Relaxed structures: Pm-3m FeCo(110) on Fm-3m Al(110)

1 cell of FeCo(110) on 1 of Al(110), with [001] along [1-10]; the film is strained by −0.5% and −0.5% in the plane and +0.6% along its normal. The learned potential PET-MAD placed the film on the substrate, for up to three pairs of terminations. DFT then relaxed up to 6 Å on each side of the interface, with the rest of the substrate held and the rest of the film rigid, and the same atoms of each slab alone.

The interface (9 Al, 6 Co and 6 Fe atoms), relaxed in r2SCAN+rVV10:
21
Lattice="2.8127 0 0 0 3.9777 0 0 0 36" pbc="T T F"
Al 2.812 0.001 6.514
Al 1.405 1.988 7.833
Al 0.001 3.976 9.306
Al 1.407 1.987 10.675
Al 0 0 12.116
Al 1.41 1.989 13.608
Al 0.004 3.977 14.973
Al 1.414 1.988 16.483
Al 0.009 3.977 17.711
Fe 0.013 1.987 19.482
Co 1.418 3.974 19.661
Co 1.419 1.986 21.558
Fe 0.012 3.975 21.601
Fe 0.013 1.984 23.578
Co 1.419 3.973 23.585
Co 1.419 1.985 25.584
Fe 0.013 3.974 25.584
Fe 0.013 1.985 27.596
Co 1.419 3.974 27.596
Co 1.419 1.985 29.607
Fe 0.013 3.974 29.607

The slab of Fm-3m Al(110) alone (9 Al atoms), relaxed in r2SCAN+rVV10:
9
Lattice="2.8127 0 0 0 3.9777 0 0 0 25.6" pbc="T T F"
Al 2.812 0.001 7.207
Al 1.405 1.988 8.526
Al 0.001 3.976 9.999
Al 1.407 1.987 11.368
Al 0 0 12.809
Al 1.406 1.989 14.323
Al 2.812 0.001 15.675
Al 1.406 1.99 17.163
Al 2.812 0.001 18.501

The strained slab of Pm-3m FeCo(110) alone (6 Co and 6 Fe atoms), relaxed in r2SCAN+rVV10:
12
Lattice="2.8127 0 0 0 3.9777 0 0 0 24" pbc="T T F"
Fe 0.028 1.992 6.981
Co 1.434 0.003 7.096
Fe 0.028 0.003 8.986
Co 1.434 1.992 9.007
Co 1.434 0.001 11.01
Fe 0.028 1.99 11.006
Fe 0.028 0.001 13.006
Co 1.434 1.99 13.006
Co 1.434 0.001 15.017
Fe 0.028 1.99 15.017
Fe 0.028 0.001 17.029
Co 1.434 1.99 17.029
